Relaxed structures: Fm-3m NdS(100) on Im-3m W(110)

4 cells of NdS(100) on 9 of W(110), with [01-1] along [1-12]; the film is strained by +1.2% and −4.6% in the plane and +0.4% along its normal. The learned potential PET-MAD placed the film on the substrate, for up to three pairs of terminations. DFT then relaxed up to 6 Å on each side of the interface, with the rest of the substrate held and the rest of the film rigid, and the same atoms of each slab alone.

The interface (20 Nd, 20 S and 54 W atoms), relaxed in r2SCAN+rVV10:
94
Lattice="0 7.7376 0 -8.2069 0 0 0 0 40.32" pbc="T T F"
W -7.294 1.292 6.879
W -4.559 1.292 6.879
W -1.823 1.292 6.879
W -8.206 3.872 6.879
W -5.47 3.872 6.879
W -2.735 3.872 6.879
W -6.382 6.451 6.879
W -3.647 6.451 6.879
W -0.911 6.451 6.879
W -8.206 0.001 9.03
W -5.47 0.001 9.03
W -2.734 0.001 9.03
W -6.382 2.58 9.03
W -3.646 2.58 9.03
W -0.911 2.58 9.03
W -7.294 5.16 9.03
W -4.558 5.16 9.03
W -1.823 5.16 9.03
W -7.295 1.29 11.258
W -4.559 1.29 11.258
W -1.824 1.29 11.258
W -5.471 3.869 11.258
W -2.736 3.869 11.258
W 0 3.869 11.258
W -6.383 6.448 11.258
W -3.647 6.448 11.258
W -0.912 6.448 11.258
W -5.47 0.004 13.493
W -2.733 0.002 13.49
W 0 0.003 13.498
W -6.381 2.57 13.492
W -3.644 2.571 13.494
W -0.912 2.573 13.49
W -7.292 5.156 13.485
W -4.559 5.159 13.485
W -1.822 5.157 13.486
W -2.735 3.849 15.718
W -5.464 3.863 15.718
W -0.001 3.852 15.715
W -6.386 6.45 15.732
W -3.642 6.456 15.716
W -0.907 6.464 15.726
W -7.298 1.274 15.759
W -4.55 1.289 15.755
W -1.817 1.286 15.786
W -1.823 5.149 17.817
W -6.366 2.59 17.88
W -7.311 5.141 17.857
W -4.55 5.16 17.856
W -5.478 7.725 17.915
W -3.615 2.583 18.001
W -0.874 2.608 17.966
W -2.75 7.702 17.957
W -0.021 7.724 18.065
Nd -6.074 5.279 20.744
Nd -1.95 5.269 20.745
Nd -6.077 1.423 20.833
Nd -1.952 1.392 20.886
S -4.001 3.332 21.226
S -8.11 7.223 21.189
S -8.125 3.342 21.327
S -4.02 7.203 21.265
S -6.056 1.399 23.964
S -1.953 1.394 23.98
S -6.056 5.265 23.972
S -1.954 5.269 23.955
Nd -8.112 3.33 24.118
Nd -4 3.331 24.093
Nd -8.107 7.201 24.083
Nd -4.004 7.202 24.098
Nd -6.056 1.397 26.924
Nd -1.952 1.397 26.924
S -8.107 3.332 26.924
S -4.004 3.332 26.924
Nd -6.056 5.266 26.924
Nd -1.952 5.266 26.924
S -8.107 7.201 26.924
S -4.004 7.201 26.924
S -6.058 1.405 29.872
S -1.955 1.405 29.872
Nd -8.108 3.338 29.888
Nd -4.005 3.338 29.888
S -6.058 5.274 29.872
S -1.955 5.274 29.872
Nd -8.108 7.207 29.888
Nd -4.005 7.207 29.888
Nd -6.059 1.406 32.721
Nd -1.955 1.406 32.721
Nd -6.059 5.275 32.721
Nd -1.955 5.275 32.721
S -8.111 3.342 32.998
S -4.008 3.342 32.998
S -8.111 7.21 32.998
S -4.008 7.21 32.998

The strained slab of Fm-3m NdS(100) alone (20 Nd and 20 S atoms), relaxed in r2SCAN+rVV10:
40
Lattice="0 7.7376 0 -8.2069 0 0 0 0 25.6" pbc="T T F"
S -8.09 3.294 6.903
S -3.986 3.294 6.903
S -8.09 7.162 6.903
S -3.986 7.162 6.903
Nd -6.038 1.359 7.279
Nd -1.935 1.359 7.279
Nd -6.038 5.228 7.279
Nd -1.935 5.228 7.279
Nd -8.089 3.292 9.918
Nd -3.985 3.292 9.918
Nd -8.089 7.161 9.918
Nd -3.985 7.161 9.918
S -6.037 1.358 9.992
S -1.934 1.358 9.992
S -6.037 5.227 9.992
S -1.934 5.227 9.992
Nd -6.036 1.356 12.8
Nd -1.933 1.356 12.8
S -8.088 3.291 12.8
S -3.984 3.291 12.8
Nd -6.036 5.225 12.8
Nd -1.933 5.225 12.8
S -8.088 7.159 12.8
S -3.984 7.159 12.8
S -6.038 1.364 15.748
S -1.935 1.364 15.748
S -6.038 5.233 15.748
S -1.935 5.233 15.748
Nd -8.089 3.297 15.764
Nd -3.985 3.297 15.764
Nd -8.089 7.166 15.764
Nd -3.985 7.166 15.764
Nd -6.039 1.365 18.598
Nd -1.936 1.365 18.598
Nd -6.039 5.234 18.598
Nd -1.936 5.234 18.598
S -8.091 3.3 18.874
S -3.988 3.3 18.874
S -8.091 7.169 18.874
S -3.988 7.169 18.874
